Relaxed structures: F-43m InAs(110) on F-43m AlP(110)

3 cells of InAs(110) on 4 of AlP(110), with [1-1-2] along [1-10]; the film is strained by +3.6% and +3.6% in the plane and −2.4% along its normal. The learned potential PET-MAD placed the film on the substrate, for up to three pairs of terminations. DFT then relaxed up to 6 Å on each side of the interface, with the rest of the substrate held and the rest of the film rigid, and the same atoms of each slab alone.

The interface (40 Al, 33 As, 33 In and 40 P atoms), relaxed in r2SCAN+rVV10:
146
Lattice="7.7267 0 0 0 10.9272 0 0 0 56" pbc="T T F"
P 3.858 1.223 7.584
P 7.722 1.223 7.584
P 3.858 6.686 7.584
P 7.722 6.686 7.584
Al 1.927 2.326 8.191
Al 5.791 2.326 8.191
Al 1.927 7.79 8.191
Al 5.791 7.79 8.191
Al 3.863 0.003 9.606
Al 7.726 0.003 9.606
Al 3.863 5.467 9.606
Al 7.726 5.467 9.606
P 1.93 4.099 9.7
P 5.793 4.099 9.7
P 1.93 9.562 9.7
P 5.793 9.562 9.7
P 0 1.342 11.599
P 3.863 1.342 11.599
Al 1.933 2.717 11.638
Al 5.796 2.717 11.638
P 0 6.806 11.599
P 3.863 6.806 11.599
Al 1.933 8.181 11.638
Al 5.796 8.181 11.638
Al 0 0 13.546
Al 3.863 0 13.546
P 1.932 4.098 13.546
P 5.795 4.098 13.546
Al 0 5.464 13.546
Al 3.863 5.464 13.546
P 1.932 9.561 13.546
P 5.795 9.561 13.546
P 0 1.366 15.477
P 3.863 1.366 15.477
Al 1.932 2.732 15.477
Al 5.795 2.732 15.477
P 0 6.83 15.477
P 3.863 6.83 15.477
Al 1.932 8.195 15.477
Al 5.795 8.195 15.477
Al 0 0 17.409
Al 3.863 0 17.409
P 1.932 4.098 17.409
P 5.795 4.098 17.409
Al 0 5.464 17.409
Al 3.863 5.464 17.409
P 1.932 9.561 17.409
P 5.795 9.561 17.409
P 0 1.366 19.341
P 3.863 1.366 19.341
Al 1.932 2.732 19.341
Al 5.795 2.732 19.341
P 0 6.83 19.341
P 3.863 6.83 19.341
Al 1.932 8.195 19.341
Al 5.795 8.195 19.341
Al 0.013 0.007 21.23
Al 3.869 5.45 21.246
P 1.941 9.572 21.239
Al 3.879 0.019 21.315
P 1.933 4.094 21.285
P 5.764 4.051 21.307
Al 7.691 5.419 21.271
P 5.813 9.563 21.299
P 0.026 1.489 23.111
P 3.86 6.865 23.115
Al 1.839 8.067 23.055
P 7.656 6.733 23.221
P 3.849 1.327 23.328
Al 5.757 2.708 23.285
Al 2.009 2.801 23.276
Al 5.789 8.216 23.273
Al 7.597 10.589 24.45
P 1.786 9.421 24.92
Al 3.976 5.58 25.063
P 2.065 4.149 25.225
P 5.903 4.142 25.182
Al 3.736 10.723 25.181
Al 0.138 5.537 25.287
P 5.766 9.495 25.29
In 4.922 6.618 27.318
In 0.52 9.459 27.266
As 2.799 0.254 27.426
In 2.833 2.881 27.365
As 5.34 3.778 27.432
As 7.63 6.888 27.366
As 6.786 10.781 29.191
In 6.812 2.543 29.279
In 4.194 10.119 29.394
As 1.502 3.65 29.475
In 1.405 6.294 29.45
As 3.856 7.441 29.533
As 5.403 3.587 31.354
In 5.35 6.316 31.432
In 0.251 9.988 31.438
As 2.792 0.006 31.484
In 2.873 2.672 31.506
As 0.126 7.298 31.51
In 6.68 2.689 33.554
As 1.486 3.629 33.553
In 1.529 6.331 33.554
As 4.061 7.271 33.553
In 4.104 9.974 33.554
As 6.637 10.914 33.553
In 2.816 2.689 35.654
As 5.349 3.629 35.654
In 5.392 6.331 35.654
As 0.198 7.271 35.654
In 0.241 9.974 35.654
As 2.773 10.914 35.654
In 6.68 2.689 37.754
As 1.486 3.629 37.754
In 1.529 6.331 37.754
As 4.061 7.271 37.754
In 4.104 9.974 37.754
As 6.637 10.914 37.754
In 2.816 2.689 39.855
As 5.349 3.629 39.854
In 5.392 6.331 39.855
As 0.198 7.271 39.854
In 0.241 9.974 39.855
As 2.773 10.914 39.854
In 6.68 2.689 41.955
As 1.486 3.629 41.955
In 1.529 6.331 41.955
As 4.061 7.271 41.955
In 4.104 9.974 41.955
As 6.637 10.914 41.955
In 2.826 2.682 44.026
In 5.401 6.324 44.026
In 0.25 9.966 44.026
As 5.372 3.612 44.074
As 0.221 7.255 44.074
As 2.796 10.897 44.074
As 1.464 3.635 46.142
As 4.039 7.278 46.142
As 6.615 10.92 46.142
In 6.672 2.687 46.23
In 1.521 6.329 46.23
In 4.097 9.972 46.23
In 3.161 2.427 47.74
In 5.737 6.069 47.74
In 0.586 9.712 47.74
As 5.473 3.524 48.451
As 0.321 7.167 48.451
As 2.897 10.809 48.451

The strained slab of F-43m InAs(110) alone (33 As and 33 In atoms), relaxed in r2SCAN+rVV10:
66
Lattice="7.7267 0 0 0 10.9272 0 0 0 34.56" pbc="T T F"
As 5.48 3.522 6.574
As 0.328 7.165 6.574
As 2.904 10.807 6.574
In 3.175 2.42 7.287
In 5.751 6.062 7.288
In 0.599 9.704 7.288
In 6.67 2.683 8.796
In 1.518 6.325 8.796
In 4.094 9.968 8.796
As 1.471 3.628 8.885
As 4.046 7.271 8.885
As 6.622 10.913 8.885
In 2.825 2.678 10.998
As 5.373 3.609 10.958
In 5.4 6.32 10.998
As 0.222 7.252 10.958
In 0.249 9.963 10.998
As 2.797 10.894 10.958
In 6.681 2.685 13.078
As 1.487 3.625 13.077
In 1.53 6.327 13.078
As 4.062 7.267 13.077
In 4.105 9.97 13.078
As 6.638 10.91 13.077
In 2.818 2.685 15.178
As 5.35 3.625 15.178
In 5.393 6.327 15.178
As 0.199 7.267 15.178
In 0.242 9.97 15.178
As 2.774 10.91 15.178
In 6.681 2.685 17.278
As 1.487 3.625 17.278
In 1.53 6.327 17.278
As 4.062 7.267 17.278
In 4.105 9.97 17.278
As 6.638 10.91 17.278
In 2.818 2.685 19.378
As 5.35 3.625 19.378
In 5.393 6.327 19.378
As 0.199 7.267 19.378
In 0.242 9.97 19.378
As 2.774 10.91 19.378
In 6.681 2.685 21.479
As 1.487 3.625 21.478
In 1.53 6.327 21.479
As 4.062 7.267 21.478
In 4.105 9.97 21.479
As 6.638 10.91 21.478
In 2.827 2.678 23.55
As 5.373 3.608 23.598
In 5.403 6.32 23.55
As 0.222 7.251 23.598
In 0.251 9.962 23.55
As 2.797 10.893 23.598
As 1.465 3.631 25.666
As 4.041 7.274 25.666
As 6.616 10.916 25.666
In 6.673 2.683 25.754
In 1.522 6.325 25.754
In 4.098 9.968 25.754
In 3.163 2.423 27.264
In 5.738 6.065 27.264
In 0.587 9.708 27.264
As 5.474 3.52 27.975
As 0.323 7.162 27.975
As 2.898 10.805 27.975
